Relaxed surfaces of Li4TiS4 (I-42m)

Miller indices refer to the conventional cell with roughly a = 5.8 Å, c = 10.2 Å. A slab's termination, or an adsorbate's site, needn't be the most stable one. Unless it was free, the lattice is the bulk crystal's, which may come from another functional.

A (001) slab (12 Li, 12 S and 3 Ti atoms), relaxed in r2SCAN+rVV10:
27
Lattice="5.8439 0 0 0 5.8439 0 0 0 29.8782" pbc="T T F"
S 1.603 1.603 8.286
S 4.241 4.241 8.286
Li 0 0 8.904
Li 2.922 0 9.544
Li 0 2.922 9.544
Ti 2.922 2.922 9.492
S 4.262 1.582 10.79
S 1.582 4.262 10.79
Li 0 0 11.969
Li 2.922 2.922 12.537
S 1.301 1.301 13.645
S 4.543 4.543 13.645
Ti 0 0 14.939
Li 2.922 0 14.939
Li 0 2.922 14.939
S 4.543 1.301 16.233
S 1.301 4.543 16.233
Li 2.922 2.922 17.341
Li 0 0 17.91
S 1.582 1.582 19.089
S 4.262 4.262 19.089
Li 2.922 0 20.335
Li 0 2.922 20.335
Ti 2.922 2.922 20.386
Li 0 0 20.974
S 4.241 1.603 21.593
S 1.603 4.241 21.593

A (101) slab (24 Li, 24 S and 6 Ti atoms), relaxed in r2SCAN+rVV10 with the first 24 atoms held:
54
Lattice="6.7228 0 0 -1.643 10.5261 0 0 0 30.0549" pbc="T T F"
S 1.02 0.95 11.671
S 3.56 6.213 11.671
Li 5.453 0.613 12.468
Li 1.27 5.876 12.468
S 4.292 2.615 13.266
S 0.109 7.878 13.266
Li 1.803 2.374 13.572
Li 4.343 7.637 13.572
S 1.02 4.554 14.514
S 3.56 9.817 14.514
Ti 4.183 1.226 15.027
Li 5.453 3.857 15.027
Ti 0 6.489 15.027
Li 1.27 9.12 15.027
S 2.034 0.821 15.541
S 4.574 6.084 15.541
Li 6.563 0.077 16.483
Li 2.38 5.34 16.483
S 5.203 2.176 16.789
S 1.02 7.439 16.789
Li 2.913 1.839 17.587
Li 5.453 7.102 17.587
S 1.752 3.841 18.384
S 4.292 9.104 18.384
S 0.329 1.34 8.13
S 2.493 6.82 8.209
Li 4.745 1.597 8.625
Li 1.579 8.954 8.629
Li 0.106 6.383 8.706
S 3.63 3.434 9.395
S -0.54 8.508 9.563
Ti -1.534 10.518 9.836
Li 1.398 2.612 9.899
Ti 2.546 5.306 9.869
Li 3.882 7.871 9.969
S 2.941 10.177 10.246
S 0.424 4.782 10.458
Li 4.906 4.148 11.368
Li 0.741 9.443 11.519
Li 6.029 3.535 18.629
Li 1.787 8.949 18.676
S 5.149 5.726 19.524
S 2.675 0.535 19.716
Li 2.896 5.032 20.144
Ti 4.182 7.667 20.093
Ti 1.593 2.486 20.204
Li -1.25 10.339 20.203
S 6.18 2.009 20.555
S 2.03 7.333 20.69
Li 4.065 1.724 21.336
Li -0.114 6.475 21.259
S 2.598 3.477 21.914
S 5.242 8.459 21.915
Li 3.049 8.119 22.642

A (001) slab (16 Li, 16 S and 4 Ti atoms), relaxed in r2SCAN+rVV10 with the first 12 atoms held:
36
Lattice="5.8439 0 0 0 5.8439 0 0 0 35.1812" pbc="T T F"
Ti 0 0 14.939
Li 2.922 0 14.939
Li 0 2.922 14.939
S 4.545 1.299 16.232
S 1.299 4.545 16.232
Li 2.922 2.922 17.225
Li 0 0 17.956
S 1.623 1.623 18.949
S 4.221 4.221 18.949
Li 2.922 0 20.242
Li 0 2.922 20.242
Ti 2.922 2.922 20.242
S 1.603 1.603 8.286
S 4.241 4.241 8.286
Li 0 0 8.904
Li 2.922 0 9.544
Li 0 2.922 9.544
Ti 2.922 2.922 9.492
S 4.262 1.582 10.79
S 1.582 4.262 10.79
Li 0 0 11.969
Li 2.922 2.922 12.537
S 1.301 1.301 13.645
S 4.543 4.543 13.645
S 4.223 1.621 21.536
S 1.621 4.223 21.536
Li 0 0 22.644
Li 2.922 2.922 23.212
S 1.34 1.34 24.392
S 4.504 4.504 24.392
Li 2.922 0 25.638
Li 0 2.922 25.638
Ti 0 0 25.689
Li 2.922 2.922 26.277
S 4.525 1.319 26.896
S 1.319 4.525 26.896
